Relaxed structures: amorphous In37Sn32Zn31 oxide

A learned potential made each cell by melting and quenching, and DFT then relaxed it at 0 K.

A cell of the glass, with its volume free (In14O59Sn13Zn12), relaxed in r2SCAN+rVV10:
98
Lattice="10.6954 0 0 0 10.6954 0 0 0 10.6954" pbc="T T T"
O 3.348 3.551 0.267
O 7.84 6.906 0.274
Zn 10.452 0.611 0.474
O 5.457 0.788 0.502
O 0.598 2.413 0.477
Sn 1.436 8.102 0.514
O 8.574 1.247 0.629
Sn 7.088 5.113 0.673
O 6.041 3.349 0.776
O 2.852 6.618 0.843
O 5.692 8.907 0.858
Sn 7.271 10.363 0.964
O 8.585 4.013 1.395
O 3.022 1.088 1.461
O 3.012 9.11 1.494
O 0.598 9.885 1.564
Sn 2.05 2.906 1.707
Zn 9.975 5.398 1.711
O 5.579 5.796 1.828
O 8.554 9.097 1.893
O 0.492 7.084 1.967
In 4.515 7.677 2.154
In 8.167 2.247 2.518
Zn 5.051 4.002 2.462
Zn 4.971 0.853 2.583
O 6.906 0.567 2.773
O 0.547 4.215 2.755
Sn 2.18 10.547 2.849
O 3.144 4.171 2.921
O 8.697 6.308 3.146
Zn 7.562 8.027 3.139
In 10.283 8.494 3.17
In 1.846 5.851 3.265
O 1.795 1.84 3.571
O 4.979 2.461 3.705
O 3.352 7.126 3.828
O 5.828 8.112 3.827
O 3.936 10.367 3.822
O 9.613 1.571 3.85
O 7.236 3.562 3.928
O 0.98 9.762 4.293
Zn 3.247 2.832 4.476
In 0.327 3.011 4.531
Sn 8.151 5.136 4.642
O 0.696 7.009 4.629
O 8.872 8.855 4.683
Zn 4.966 6.814 5.074
Zn 2.268 8.432 5.114
Zn 5.361 9.609 5.115
In 9.669 0.086 5.363
In 6.064 2.384 5.5
O 9.711 4.306 5.62
O 1.897 4.492 5.585
O 7.251 6.493 5.721
O 4.112 8.339 6.117
O 5.396 0.546 6.344
O 10.668 1.848 6.349
O 3.858 2.587 6.297
O 4.805 5.349 6.309
O 7.978 1.166 6.452
In 0.847 6.109 6.489
Sn 8.443 7.976 6.544
O 7.23 3.826 6.597
O 6.922 9.244 6.57
Sn 8.968 2.856 6.957
O 1.686 8.053 7.044
O 9.75 9.502 7.1
Zn 3.695 0.714 7.185
Sn 3.275 4.284 7.162
O 1.935 10.688 7.184
O 9.778 6.575 7.333
In 6.347 5.362 7.816
Sn 6.694 0.022 7.898
Sn 3.622 7.944 7.992
O 2.63 6.016 8.128
In 1.185 1.663 8.208
Sn 0.706 9.35 8.244
O 1.71 3.609 8.346
O 7.537 7.159 8.253
O 4.689 4.075 8.734
O 4.982 9.495 8.687
O 6.542 1.833 8.842
O 9.655 2.818 8.782
O 3.531 1.234 9.143
O 4.926 6.764 9.128
O 0.31 0.239 9.372
O 7.564 4.606 9.443
In 9.285 6.54 9.423
O 2.519 8.844 9.521
O 7.562 9.905 9.609
O 0.01 8.139 9.748
Zn 0.333 3.809 9.842
In 6.454 8.09 9.776
Sn 4.911 2.443 10.015
Zn 8.071 2.627 9.96
In 3.48 5.4 10.048
O 10.65 5.482 10.524
In 3.887 10.252 10.509
